Relaxed point defects in NaInGeSe4 (I222)

Each is one defect in a periodic cell, named by the atoms that it adds and removes. Nearby atoms may have rearranged, and its site needn't be the most stable one. Unless it was free, the lattice is the bulk crystal's, which may come from another functional.

Na in place of one Se atom (Ge8In8Na9Se31, charge +1), relaxed in r2SCAN+rVV10:
56
Lattice="8.0415 -7.4666 -6.4959 -8.0415 -7.4666 -6.4959 8.0415 7.4666 -6.4959" pbc="T T T"
Na 7.987 -7.347 -16.786
Ge 4.144 -7.387 -16.321
Na 4.11 -11.106 -15.362
Se 5.619 -8.616 -14.896
Se 2.785 -6.139 -14.829
Se 6.875 -4.845 -14.753
Se 9.259 -2.004 -14.29
Na 0.308 -7.531 -13.164
Ge 0.087 -3.701 -13.055
Ge 8.021 -3.643 -13.055
In 4.17 -7.436 -13.044
Ge 0.35 -11.54 -12.803
Na 7.921 0.036 -12.494
Se -1.263 -9.758 -11.891
Se 1.463 -5.045 -11.66
Se 9.386 -4.953 -11.635
Se -1.275 -2.446 -11.554
Se 6.604 -2.444 -11.56
Se 2.786 -8.873 -11.383
Se 10.942 -1.262 -11.324
Se 5.192 1.541 -11.334
Se 5.483 -6.215 -11.167
Se 2.575 -1.159 -11.161
Se 13.469 1.541 -11.219
Ge 4.02 -7.586 -9.841
In 0.02 -3.94 -9.823
Ge 4.03 0.168 -9.79
In 7.9 3.636 -9.816
Na 4.165 -3.778 -9.738
In 8.094 -3.581 -9.721
In -0.616 -10.025 -9.508
Na 7.832 -7.43 -9.056
Se 5.45 -1.276 -8.534
Se -5.458 -6.139 -8.414
Se 2.752 -6.139 -8.43
Se -2.929 -8.868 -8.33
Se 5.309 -8.889 -8.309
Se 2.751 1.344 -8.166
Se 1.333 -2.449 -8.094
Se 9.337 5.058 -8.131
Se -1.299 -5.148 -7.954
Se 6.737 -4.948 -8.012
Se 9.556 -2.479 -7.939
Se 6.756 2.338 -7.895
Na 4.071 3.717 -6.714
In 4.207 -7.245 -6.596
Ge 0.036 -3.72 -6.562
In 4.186 -0.216 -6.57
In -4.182 -7.359 -6.514
Na 0.227 0.024 -6.468
Se 1.336 -5.065 -5.085
Se -1.272 -2.352 -5.136
Se 2.646 -1.352 -4.802
Se 5.316 1.325 -4.755
Ge 3.938 0.022 -3.364
Na 3.758 -3.743 -3.319

Na in place of one Se atom (Ge8In8Na9Se31, charge -1), relaxed in r2SCAN+rVV10:
56
Lattice="8.0415 -7.4666 -6.4959 -8.0415 -7.4666 -6.4959 8.0415 7.4666 -6.4959" pbc="T T T"
In 8.762 -4.138 -16.433
Se 2.783 -5.98 -14.947
Se 5.266 -8.845 -14.752
Se 6.707 -4.991 -14.509
Se 9.373 -2.315 -14.276
Na 7.897 -7.473 -13.773
Na 11.888 -3.682 -13.39
In 4.006 -7.251 -13.072
Ge 7.96 -3.697 -13.021
Na 7.997 -0.056 -13.023
Ge 0.174 -11.601 -12.898
In 3.836 -0.206 -12.836
Na 3.782 -11.13 -12.43
Se -1.157 -10.034 -11.557
Se 1.216 -5.086 -11.534
Se 9.242 -5.064 -11.495
Se -1.469 -2.443 -11.465
Se 6.644 -2.332 -11.526
Se 2.584 -8.68 -11.363
Se 10.797 -1.265 -11.37
Se 5.337 -6.133 -11.173
Se 13.572 1.279 -11.178
Se 5.051 1.411 -11.152
Se 2.524 -1.363 -10.958
Na -3.408 -11.143 -9.9
Ge 3.924 -7.495 -9.809
Ge 12.097 -0.003 -9.817
In -0.167 -3.851 -9.714
Na 4.143 -3.722 -9.661
Na 11.696 -3.696 -9.669
In 7.985 -3.584 -9.681
In 7.875 3.534 -9.693
Ge -4.088 -7.466 -9.57
Ge 3.869 0.059 -9.585
Na 7.852 -7.408 -9.268
Se 5.249 -8.874 -8.383
Se 2.661 -6.126 -8.326
Se 5.306 -1.284 -8.221
Se -2.704 -8.755 -8.141
Se -5.499 -6.198 -8.118
Se 6.519 -5.012 -8.137
Se 9.479 -2.408 -7.966
Se 2.558 1.283 -8.001
Se 9.178 5.02 -7.976
Se 1.249 -2.52 -7.946
Se -1.485 -5.091 -7.842
Se 6.57 2.317 -7.816
In 4.196 -7.293 -6.572
Ge -0.08 -3.772 -6.441
Na 7.96 -0.233 -6.445
Ge 7.908 3.743 -6.439
In 3.928 -0.196 -6.322
Se 1.194 -5.173 -5.023
Se -1.373 -2.412 -4.981
Se 5.167 1.365 -4.587
Se 2.688 -1.488 -4.446

Na in place of one Se atom (Ge8In8Na9Se31, charge +2, atomic moments summing to 0.6 μB), relaxed in r2SCAN+rVV10:
56
Lattice="8.0415 -7.4666 -6.4959 -8.0415 -7.4666 -6.4959 8.0415 7.4666 -6.4959" pbc="T T T"
Na 7.959 -7.437 -16.666
Ge 4.148 -7.394 -16.292
Se 5.624 -8.604 -14.855
Se 2.785 -6.147 -14.801
Se 6.901 -4.841 -14.786
Se 9.266 -1.972 -14.264
Na 0.365 -7.404 -13.12
Ge 8.048 -3.657 -13.074
Ge 0.152 -11.234 -12.987
In 4.204 -7.385 -13.007
Ge 0.096 -3.688 -13.044
Na 7.937 0.025 -12.397
Se -1.252 -9.609 -11.854
Se 9.43 -4.988 -11.677
Se 1.496 -5.01 -11.645
Se -1.288 -2.461 -11.544
Se 6.615 -2.495 -11.55
Se 2.81 -8.853 -11.376
Se 5.221 1.505 -11.367
Se 10.94 -1.286 -11.274
Se 2.555 -1.148 -11.204
Se 13.468 1.524 -11.207
Se 5.508 -6.195 -11.105
Na 4.027 -3.724 -9.884
Ge 4.029 -7.581 -9.807
In 0.012 -3.946 -9.816
In 8.154 -3.643 -9.798
Ge 4.023 0.156 -9.83
In 7.904 3.619 -9.805
In -0.635 -9.984 -9.44
Na 7.865 -7.505 -9.092
Na -3.811 -3.691 -8.693
Se -5.432 -6.136 -8.455
Se 5.404 -1.299 -8.548
Se -2.98 -8.938 -8.365
Se 2.764 -6.128 -8.408
Se 5.322 -8.877 -8.28
Se 2.735 1.371 -8.237
Se 1.317 -2.443 -8.089
Se 9.346 5.052 -8.131
Se 6.761 -4.96 -8.01
Se 9.555 -2.423 -7.984
Se -1.264 -5.193 -7.946
Se 6.766 2.333 -7.871
Na 4.125 3.705 -6.733
In 4.173 -7.27 -6.562
Ge 0.042 -3.736 -6.552
In 4.102 -0.192 -6.626
In -4.174 -7.369 -6.548
Na 0.196 -0.033 -6.435
Se 1.352 -5.07 -5.075
Se -1.295 -2.392 -5.129
Se 2.614 -1.358 -4.833
Se 5.352 1.246 -4.797
Na 3.691 -3.784 -3.36
Ge 3.937 -0.009 -3.404

Na in place of one Ge atom (Ge7In8Na9Se32, charge -3), relaxed in r2SCAN+rVV10:
56
Lattice="8.0415 -7.4666 -6.4959 -8.0415 -7.4666 -6.4959 8.0415 7.4666 -6.4959" pbc="T T T"
Se 5.386 -8.742 -15.056
Se 2.853 -5.935 -15.059
Se 6.738 -5.068 -14.452
Se 9.332 -2.382 -14.447
In 4.001 -7.441 -13.277
Na 0.002 -14.669 -12.976
Na 8.041 -7.393 -12.996
Ge 8.037 -3.728 -12.992
Na 8.041 -0.068 -12.989
In 4.008 -0.035 -12.708
Se 1.284 -5.109 -11.566
Se 2.663 -8.83 -11.527
Se 9.339 -5.076 -11.546
Se -1.285 -2.359 -11.544
Se 6.743 -2.389 -11.523
Se 13.413 1.373 -11.522
Se 5.33 -6.197 -11.446
Se 10.75 -1.269 -11.446
Se 1.474 -12.753 -11.211
Se -1.481 -9.62 -11.197
Se 2.851 -1.528 -10.922
Se 5.38 1.291 -10.935
Ge 3.98 -7.537 -10.019
Ge 12.096 0.074 -10.019
Na 3.658 -11.327 -9.912
In -0.003 -11.192 -9.868
Na -3.672 -11.064 -9.91
In 0.007 -3.74 -9.756
In 8.05 3.734 -9.738
Na 4.385 -3.86 -9.583
In 8.048 -3.742 -9.621
Na 11.715 -3.599 -9.572
Ge -4.059 -7.388 -9.471
Ge 4.056 -0.066 -9.474
Se 5.176 -9.004 -8.57
Se 2.659 -6.181 -8.553
Se 6.567 -5.307 -8.286
Se 9.521 -2.175 -8.281
Se -2.706 -8.733 -8.051
Se -5.369 -6.099 -7.954
Se 5.38 -1.364 -7.978
Se 2.715 1.27 -8.036
Se -1.305 -5.075 -7.94
Se 1.3 -2.379 -7.943
Se 6.758 2.368 -7.939
Se 9.318 5.118 -7.935
In 4.044 -7.492 -6.78
Ge -0.002 -3.726 -6.497
Na 8.024 -3.729 -6.497
Na 8.045 -0.255 -6.509
Ge 8.039 3.741 -6.497
In 4.054 0.018 -6.213
Se 1.308 -5.079 -5.062
Se -1.303 -2.38 -5.046
Se 2.654 -1.273 -4.438
Se 5.179 1.541 -4.428

Na in place of one Ge atom (Ge7In8Na9Se32, charge -2, atomic moments summing to 0.6 μB), relaxed in r2SCAN+rVV10:
56
Lattice="8.0415 -7.4666 -6.4959 -8.0415 -7.4666 -6.4959 8.0415 7.4666 -6.4959" pbc="T T T"
Se 5.409 -8.74 -15.033
Se 2.824 -5.993 -15.024
Se 6.745 -5.072 -14.458
Se 9.335 -2.379 -14.448
In 4.004 -7.477 -13.247
Na 0.006 -14.709 -12.981
Na 8.039 -7.403 -12.995
Ge 8.039 -3.729 -12.992
Na 8.039 -0.054 -12.987
In 4.01 0.002 -12.74
Se 1.287 -5.106 -11.562
Se 2.663 -8.853 -11.485
Se 9.338 -5.079 -11.542
Se -1.288 -2.361 -11.544
Se 6.747 -2.385 -11.521
Se 13.415 1.394 -11.485
Se 5.302 -6.184 -11.427
Se 10.778 -1.278 -11.422
Se 1.502 -12.714 -11.219
Se -1.506 -9.648 -11.207
Se 2.822 -1.47 -10.959
Se 5.404 1.283 -10.958
Ge 3.966 -7.529 -9.992
Ge 12.114 0.068 -9.991
Na 3.751 -11.32 -9.873
Na -3.751 -11.075 -9.87
In -0.004 -11.181 -9.844
In 0.007 -3.737 -9.752
In 8.051 3.734 -9.739
Na 4.295 -3.855 -9.627
In 8.048 -3.741 -9.645
Na 11.797 -3.608 -9.609
Ge -4.074 -7.401 -9.498
Ge 4.073 -0.063 -9.502
Se 5.207 -8.944 -8.536
Se 2.637 -6.184 -8.529
Se 6.541 -5.278 -8.284
Se 9.547 -2.211 -8.267
Se -2.733 -8.746 -8.07
Se 2.74 1.282 -8.065
Se -5.372 -6.077 -7.998
Se 5.375 -1.389 -8.01
Se -1.309 -5.075 -7.941
Se 1.302 -2.376 -7.942
Se 6.754 2.369 -7.941
Se 9.325 5.114 -7.934
In 4.04 -7.458 -6.751
Ge -0.002 -3.725 -6.496
Na 8.008 -3.729 -6.497
Na 8.047 -0.214 -6.508
Ge 8.038 3.739 -6.497
In 4.042 -0.011 -6.242
Se 1.31 -5.079 -5.061
Se -1.306 -2.38 -5.044
Se 2.631 -1.274 -4.461
Se 5.206 1.484 -4.46

Ge in place of one Se atom (Ge9In8Na8Se31, charge -2), relaxed in r2SCAN+rVV10:
56
Lattice="8.0415 -7.4666 -6.4959 -8.0415 -7.4666 -6.4959 8.0415 7.4666 -6.4959" pbc="T T T"
Ge 8.772 -6.172 -18.261
In 8.449 -4.272 -16.383
Na 4.423 -3.551 -15.896
Se 5.287 -8.86 -14.869
Se 2.641 -6.172 -14.741
Se 9.295 -2.431 -14.586
Se 6.657 -5.079 -14.472
Na 8.074 -7.429 -13.413
Ge 7.984 -3.701 -13.087
Ge 0.016 -11.586 -13.002
In 3.996 -7.581 -13.023
Ge -0.019 -3.613 -12.926
Na 0 -7.692 -12.701
Se 9.297 -5.017 -11.583
Se 6.72 -2.307 -11.61
Se -1.19 -10.166 -11.471
Se 1.327 -5.015 -11.545
Se -1.265 -2.279 -11.421
Se 5.283 -6.158 -11.264
Se 10.73 -1.329 -11.286
Se 2.701 -8.903 -11.194
Se 13.267 1.435 -11.143
Se -2.397 -6.325 -11.023
Se 5.196 1.554 -10.95
Se 2.882 -1.531 -10.845
Ge 3.986 -7.49 -9.782
In 8.085 -3.516 -9.782
Ge 11.985 0.008 -9.765
In 0.077 -3.689 -9.695
In 8.06 3.662 -9.683
Ge 4.1 -0.032 -9.566
Ge -3.97 -7.331 -9.507
Na 4.198 -3.721 -9.489
Na 8.176 -7.309 -9.306
Na 4.014 3.673 -9.087
Se -5.312 -5.622 -8.685
Se 5.366 -8.749 -8.3
Se 2.66 -6.147 -8.334
Se 6.595 -5.015 -8.27
Se 5.562 -1.268 -8.134
Se 2.767 1.228 -7.97
Se -1.359 -4.904 -7.888
Se 1.453 -2.419 -7.888
Se 9.357 5.119 -7.946
Se 9.365 -2.493 -7.817
Se 6.687 2.472 -7.839
Se -3.149 -8.427 -7.629
In 4.055 -7.366 -6.508
Na -0.44 -7.337 -6.483
Ge 0.052 -3.666 -6.43
In 4.187 -0.135 -6.27
In -4.839 -6.726 -6.142
Se 1.244 -5.159 -5.019
Se -1.17 -2.25 -4.948
Se 2.858 -1.396 -4.43
Na 4.227 3.756 -3.838

Ge in place of one Se atom (Ge9In8Na8Se31, charge -1, atomic moments summing to 0.5 μB), relaxed in r2SCAN+rVV10:
56
Lattice="8.0415 -7.4666 -6.4959 -8.0415 -7.4666 -6.4959 8.0415 7.4666 -6.4959" pbc="T T T"
In 8.315 -4.004 -16.29
Ge 4.035 -7.441 -16.24
Na 4.315 -3.628 -15.899
Se 5.346 -8.83 -14.802
Se 2.724 -6.127 -14.753
Se 9.343 -2.371 -14.459
Se 6.648 -4.985 -14.412
Na 8.009 -7.462 -13.613
In 4.013 -7.539 -12.988
Ge 7.992 -3.662 -12.998
Ge -0.029 -3.651 -12.936
Na -0.005 -7.593 -12.708
Ge 1.094 -13.173 -11.641
Se 1.326 -5.045 -11.557
Se 6.736 -2.241 -11.556
Se -1.244 -10.025 -11.473
Se 9.28 -5.027 -11.528
Se -1.267 -2.326 -11.428
Se 2.71 -8.879 -11.18
Se 5.306 -6.146 -11.207
Se 10.814 -1.321 -11.24
Se 13.391 1.422 -11.132
Se 2.848 -1.518 -10.969
Se 5.07 1.564 -11.04
Ge 3.989 -7.486 -9.748
In 0.061 -3.735 -9.702
In 8.077 -3.496 -9.747
In 8.051 3.604 -9.694
Ge -3.973 -7.442 -9.574
Ge 4.029 -0.013 -9.609
Na 4.169 -3.733 -9.496
Na 8.042 -7.378 -9.393
Na 3.985 3.675 -9.069
Se -5.408 -5.889 -8.532
Se 5.393 -8.77 -8.31
Se 2.699 -6.148 -8.267
Se 6.605 -4.97 -8.18
Se 5.487 -1.262 -8.201
Se 2.672 1.218 -8.034
Se 9.337 5.08 -7.957
Se -1.358 -4.978 -7.905
Se 1.43 -2.47 -7.881
Se -2.992 -8.571 -7.794
Se 9.362 -2.396 -7.83
Se 6.688 2.41 -7.844
Na -0.226 -7.439 -6.684
In 4.147 -7.384 -6.48
Ge 8.036 -3.96 -6.499
Ge 0.035 -3.733 -6.436
In 4.109 -0.132 -6.33
In -4.721 -7.017 -6.236
Se 1.234 -5.217 -5.027
Se -1.189 -2.323 -4.964
Se 5.489 1.221 -4.582
Se 2.812 -1.436 -4.503
Na 4.163 3.752 -3.577

Ge in place of one Na atom (Ge9In8Na7Se32, charge +1), relaxed in r2SCAN+rVV10:
56
Lattice="8.0415 -7.4666 -6.4959 -8.0415 -7.4666 -6.4959 8.0415 7.4666 -6.4959" pbc="T T T"
Ge 4.044 -7.5 -16.219
In 8.116 -3.801 -16.214
Se 5.335 -8.852 -14.773
Se 2.827 -6.032 -14.789
Se 6.785 -5.117 -14.409
Se 9.375 -2.367 -14.441
In 4.086 -7.434 -12.98
Ge 8.096 -3.744 -12.978
In 3.897 -0.098 -12.993
Ge 0.017 -11.32 -12.946
Se 1.258 -5.042 -11.649
Se -1.467 -2.422 -11.556
Se 1.239 -12.749 -11.518
Se -1.264 -9.926 -11.513
Se 9.434 -5.083 -11.537
Se 6.774 -2.421 -11.503
Se 13.424 1.221 -11.285
Se 5.319 1.281 -11.282
Se 5.419 -6.096 -11.173
Se 2.8 -8.798 -11.145
Se 2.714 -1.424 -11.115
Se 10.658 -1.34 -11.105
In 0.038 -3.698 -9.782
Na 4.15 -3.678 -9.764
Ge 4.078 -7.386 -9.73
In 8.118 -3.764 -9.736
Ge 4.069 -0.036 -9.742
Na -4.091 -3.818 -9.576
Se 2.696 -6.028 -8.357
Se -2.761 -8.894 -8.268
Se -5.411 -6.225 -8.316
Se 5.429 -1.332 -8.276
Se 2.779 1.347 -8.294
Se 5.288 -8.76 -8.113
Se 6.693 2.411 -8.052
Se -1.309 -5.059 -8.01
Se 6.716 -5.133 -7.973
Se 1.342 -2.387 -7.978
Se 9.395 -2.487 -7.869
Se 9.099 5.328 -7.897
Ge 7.326 -7.696 -6.704
Na 7.983 -0.024 -6.596
Na -0.22 -7.47 -6.524
Ge 0.003 -3.729 -6.537
Na 0.131 -0.001 -6.524
In 4.079 0.007 -6.491
Ge 7.919 3.743 -6.542
In 3.716 -7.396 -6.446
Se 1.29 -5.078 -5.051
Se -1.311 -2.352 -5.102
Se 2.751 -1.402 -4.75
Se 5.356 1.32 -4.65
Na -3.997 -3.837 -3.458
Na 4.241 -3.746 -3.496
In 0.001 -3.657 -3.292
Ge 4.017 -0.061 -3.245

Ge in place of one In atom (Ge9In7Na8Se32, charge -1), relaxed in r2SCAN+rVV10:
56
Lattice="8.0415 -7.4666 -6.4959 -8.0415 -7.4666 -6.4959 8.0415 7.4666 -6.4959" pbc="T T T"
In 8.05 -3.748 -16.207
Se 5.328 -8.822 -14.795
Se 2.717 -6.109 -14.785
Se 6.744 -5.11 -14.417
Se 9.323 -2.355 -14.409
Ge -0.002 -11.192 -12.961
In 4.025 -7.469 -12.993
Ge 8.034 -3.736 -12.957
Na 0.19 -0.001 -12.987
Ge 4.072 -0.039 -12.99
In 12.063 -0.008 -12.992
Se 1.292 -5.116 -11.568
Se -1.286 -2.357 -11.565
Se 1.349 -12.521 -11.514
Se -1.335 -9.874 -11.48
Se 9.368 -5.066 -11.501
Se 6.694 -2.408 -11.501
Se 2.712 -8.82 -11.197
Se 5.319 -6.105 -11.193
Se 10.747 -1.349 -11.194
Se 13.367 1.351 -11.196
Se 2.674 -1.374 -11.13
Se 5.346 1.405 -11.117
In -0.005 -3.747 -9.777
Ge 4.013 0.008 -9.772
Ge -4.015 -7.469 -9.713
Ge 4.017 -7.464 -9.745
Na 3.992 -3.693 -9.731
In 8.038 -3.736 -9.712
Ge 12.06 0 -9.744
Na 4.036 3.704 -9.716
Se -2.651 -8.878 -8.423
Se 5.33 -8.817 -8.301
Se -5.325 -6.098 -8.307
Se 2.708 -6.118 -8.287
Se 5.328 -1.339 -8.288
Se 2.695 1.343 -8.282
Se -1.354 -5.056 -7.98
Se 1.324 -2.4 -7.999
Se 6.703 2.408 -7.997
Se 9.384 5.059 -7.979
Se 6.753 -5.111 -7.921
Se 9.332 -2.352 -7.931
Na -0.188 -7.464 -6.502
Ge -0.005 -3.727 -6.531
Na 0.087 0.001 -6.497
In 4.013 0.002 -6.495
Na 7.945 0.001 -6.498
Ge 8.041 3.728 -6.528
Se 1.285 -5.111 -5.082
Se -1.292 -2.357 -5.062
Se 2.682 -1.319 -4.702
Se 5.317 1.36 -4.707
In 0.008 -3.734 -3.28
Na 4.031 -3.694 -3.286
Na 3.989 3.701 -3.244

In in place of one Se atom (Ge8In9Na8Se31, charge +1), relaxed in r2SCAN+rVV10:
56
Lattice="8.0415 -7.4666 -6.4959 -8.0415 -7.4666 -6.4959 8.0415 7.4666 -6.4959" pbc="T T T"
Ge 4.137 -7.463 -16.265
In 8.245 -3.773 -16.173
Na 4.051 -3.784 -15.914
Na 3.93 -11.105 -15.644
Se 5.479 -8.774 -14.786
Se 2.72 -6.222 -14.806
Se 6.613 -4.953 -14.46
Se 9.385 -2.349 -14.312
Na 7.995 -7.451 -13.621
Ge 0.224 -11.445 -13.143
In 4.05 -7.527 -12.997
Ge 0.073 -3.695 -13.01
Ge 7.925 -3.662 -12.986
Na 0.215 -7.54 -12.572
Se -1.1 -10.095 -11.626
Se -1.31 -2.412 -11.578
Se 6.624 -2.223 -11.595
Se 9.222 -5.041 -11.537
Se 1.486 -4.936 -11.548
In 1.753 -12.819 -11.353
Se 2.702 -8.941 -11.27
Se 10.955 -1.36 -11.287
Se 4.578 1.844 -11.288
Se 2.082 -0.724 -11.171
Se 5.304 -6.208 -11.14
Se 13.466 1.47 -11.125
Ge 3.958 -7.621 -9.758
Ge -3.964 -7.521 -9.78
In -0.044 -3.784 -9.78
In 8.005 -3.471 -9.81
In 7.945 3.57 -9.764
Ge 3.739 0.249 -9.677
Na 7.903 -7.43 -9.466
Na 4.006 -3.876 -9.491
Se 5.246 -1.23 -8.63
Se -5.44 -6.184 -8.458
Se 5.376 -8.856 -8.298
Se 2.671 -6.25 -8.285
Se -2.691 -8.74 -8.169
Se 6.673 -4.981 -8.17
Se 9.355 5.035 -8.098
Se 1.377 -2.48 -7.998
Se 9.413 -2.319 -8.019
Se -1.38 -5.044 -7.946
Se 2.625 1.363 -7.916
Se 6.783 2.286 -7.837
Na 0.067 -7.426 -6.742
Na 4.128 3.781 -6.741
In -4.231 -7.505 -6.547
In 4.252 -7.314 -6.504
Ge 0.018 -3.739 -6.501
In 4.115 -0.267 -6.49
Se 1.223 -5.207 -5.081
Se -1.229 -2.347 -5.043
Se 5.416 1.223 -4.764
Se 2.845 -1.553 -4.652

In in place of one Se atom (Ge8In9Na8Se31, charge +2, atomic moments summing to 0.6 μB), relaxed in r2SCAN+rVV10:
56
Lattice="8.0415 -7.4666 -6.4959 -8.0415 -7.4666 -6.4959 8.0415 7.4666 -6.4959" pbc="T T T"
Ge 4.144 -7.483 -16.237
Na 3.947 -3.802 -15.934
Se 5.505 -8.767 -14.755
Se 2.707 -6.268 -14.777
Se 6.662 -4.949 -14.544
Se 9.427 -2.361 -14.304
Na 8.023 -7.474 -13.613
In 4.072 -7.532 -12.965
Ge 0.1 -3.687 -13.006
Ge 7.952 -3.705 -12.993
Na 0.252 -7.439 -12.563
Se -1.207 -9.957 -11.632
Se 9.242 -5.105 -11.564
Se -1.289 -2.406 -11.577
Se 6.665 -2.289 -11.572
Se 1.526 -4.905 -11.536
In 1.79 -12.763 -11.38
Se 4.577 1.853 -11.332
Se 2.697 -8.946 -11.25
Se 10.979 -1.411 -11.246
Se 2.025 -0.665 -11.181
Se 5.31 -6.218 -11.093
Se 13.441 1.47 -11.107
In -0.029 -3.777 -9.774
In 8.082 -3.549 -9.811
In 7.943 3.545 -9.762
In 0.11 -11.025 -9.696
Ge 3.956 -7.637 -9.721
Ge 3.736 0.261 -9.718
Na 7.91 -7.526 -9.496
Na 3.936 -3.884 -9.516
Na -3.962 -3.683 -9.151
Se 5.217 -1.227 -8.665
Se -5.462 -6.15 -8.486
Se 5.38 -8.868 -8.272
Se 2.664 -6.273 -8.255
Se -2.738 -8.753 -8.187
Se 6.701 -5.01 -8.113
Se 9.368 5.028 -8.114
Se -1.361 -5.065 -7.954
Se 1.391 -2.487 -7.983
Se 9.453 -2.372 -7.958
Se 2.622 1.415 -7.992
Se 6.809 2.272 -7.812
Na 0.053 -7.441 -6.731
Na 4.204 3.75 -6.719
In -4.286 -7.506 -6.579
Ge 8.131 -3.85 -6.612
In 4.239 -7.342 -6.475
Ge 0.028 -3.758 -6.498
In 4.08 -0.239 -6.53
Se 1.23 -5.224 -5.073
Se -1.237 -2.379 -5.041
Se 5.401 1.222 -4.788
Se 2.801 -1.512 -4.686
Ge 4.05 -0.041 -3.306

In in place of one Na atom (Ge8In9Na7Se32, charge +2), relaxed in r2SCAN+rVV10:
56
Lattice="8.0415 -7.4666 -6.4959 -8.0415 -7.4666 -6.4959 8.0415 7.4666 -6.4959" pbc="T T T"
In 8.076 -4.122 -16.25
Se 5.284 -8.833 -14.853
Se 2.745 -6.063 -14.761
Se 9.358 -2.573 -14.582
Se 6.747 -5.287 -14.378
In 4.068 -7.471 -12.991
Ge 8.106 -3.859 -13.028
In 3.991 -0.036 -13.002
In 11.522 -0.01 -12.99
Se 1.001 -13.135 -11.748
Se 9.488 -5.162 -11.579
Se 1.316 -4.903 -11.637
Se 6.799 -2.526 -11.548
Se -1.411 -2.274 -11.452
Se -1.236 -10.056 -11.45
Se 13.177 1.28 -11.388
Se 5.398 1.344 -11.281
Se 2.731 -8.87 -11.218
Se 5.296 -6.115 -11.133
Se 2.78 -1.351 -11.125
Se 10.498 -1.356 -11.073
Na -3.831 -11.184 -9.842
Ge -3.881 -7.492 -9.754
In 8.182 -3.854 -9.791
Na 4.096 -3.674 -9.802
Ge 4.169 0 -9.752
Ge 3.923 -7.441 -9.746
Na -3.96 -3.808 -9.691
In 0.139 -3.628 -9.707
Ge 11.961 -0.037 -9.744
Se -5.261 -6.152 -8.361
Se 2.475 -6.111 -8.406
Se 5.534 -1.328 -8.314
Se 2.901 1.379 -8.294
Se -2.649 -8.861 -8.249
Se 5.128 -8.769 -8.107
Se 6.631 -5.205 -8.042
Se -1.266 -4.948 -7.959
Se 6.791 2.562 -8.028
Se 9.356 -2.587 -7.854
Se 1.418 -2.309 -7.907
Se 9.032 5.633 -7.76
Na -0.282 -7.469 -6.544
In 7.217 -7.478 -6.509
Ge 7.95 -3.918 -6.509
Ge 0.042 -3.628 -6.468
Na 0.195 -0.009 -6.461
In 4.188 -0.008 -6.51
Na 8.049 0.002 -6.536
Ge 7.948 3.892 -6.482
Se -1.317 -2.217 -5.094
Se 1.303 -4.924 -4.93
Se 2.88 -1.383 -4.731
Se 5.522 1.306 -4.694
Na -3.815 -3.748 -3.275
In 0.027 -3.399 -3.242

In in place of one Na atom (Ge8In9Na7Se32, charge +1, atomic moments summing to 0.7 μB), relaxed in r2SCAN+rVV10:
56
Lattice="8.0415 -7.4666 -6.4959 -8.0415 -7.4666 -6.4959 8.0415 7.4666 -6.4959" pbc="T T T"
In 8.072 -3.852 -16.24
Se 5.316 -8.844 -14.829
Se 2.753 -6.074 -14.779
Se 9.348 -2.427 -14.481
Se 6.76 -5.173 -14.436
In 4.063 -7.478 -13.002
Ge 8.058 -3.779 -13.009
In 3.959 -0.022 -12.998
In 11.801 -0.024 -13.002
In 15.64 -0.013 -12.994
Se 1.178 -12.784 -11.62
Se 1.303 -5.041 -11.597
Se 6.721 -2.447 -11.554
Se -1.297 -9.922 -11.501
Se 9.4 -5.097 -11.548
Se -1.371 -2.38 -11.479
Se 13.311 1.28 -11.3
Se 2.746 -8.869 -11.219
Se 5.315 -6.112 -11.177
Se 2.704 -1.349 -11.153
Se 5.332 1.342 -11.245
Se 10.632 -1.36 -11.137
Ge -3.989 -7.484 -9.752
Ge 3.986 -7.46 -9.758
In 8.088 -3.743 -9.772
In 0.044 -3.765 -9.719
Na 4.035 -3.709 -9.734
Ge 4.064 0.001 -9.75
Ge 12.027 -0.024 -9.745
Na 4.16 3.713 -9.701
Se 2.6 -6.123 -8.356
Se -2.722 -8.843 -8.272
Se -5.34 -6.143 -8.33
Se 5.412 -1.34 -8.313
Se 2.783 1.365 -8.279
Se 5.272 -8.776 -8.216
Se 6.668 -5.109 -8.004
Se 1.352 -2.388 -7.956
Se 6.738 2.443 -7.991
Se -1.322 -5.044 -7.925
Se 9.346 -2.455 -7.902
Se 9.214 5.298 -7.871
Na -0.168 -7.488 -6.518
Ge 7.99 -3.796 -6.501
Ge 0.019 -3.703 -6.484
Na 0.15 -0.009 -6.488
In 4.105 0 -6.504
Na 8.054 -0.005 -6.534
Ge 7.987 3.775 -6.491
Se 1.319 -5.051 -5.016
Se -1.28 -2.313 -5.05
Se 2.768 -1.363 -4.738
Se 5.398 1.334 -4.685
Na 4.145 -3.727 -3.381
In 0.034 -3.64 -3.252
Na 4.014 3.693 -3.272
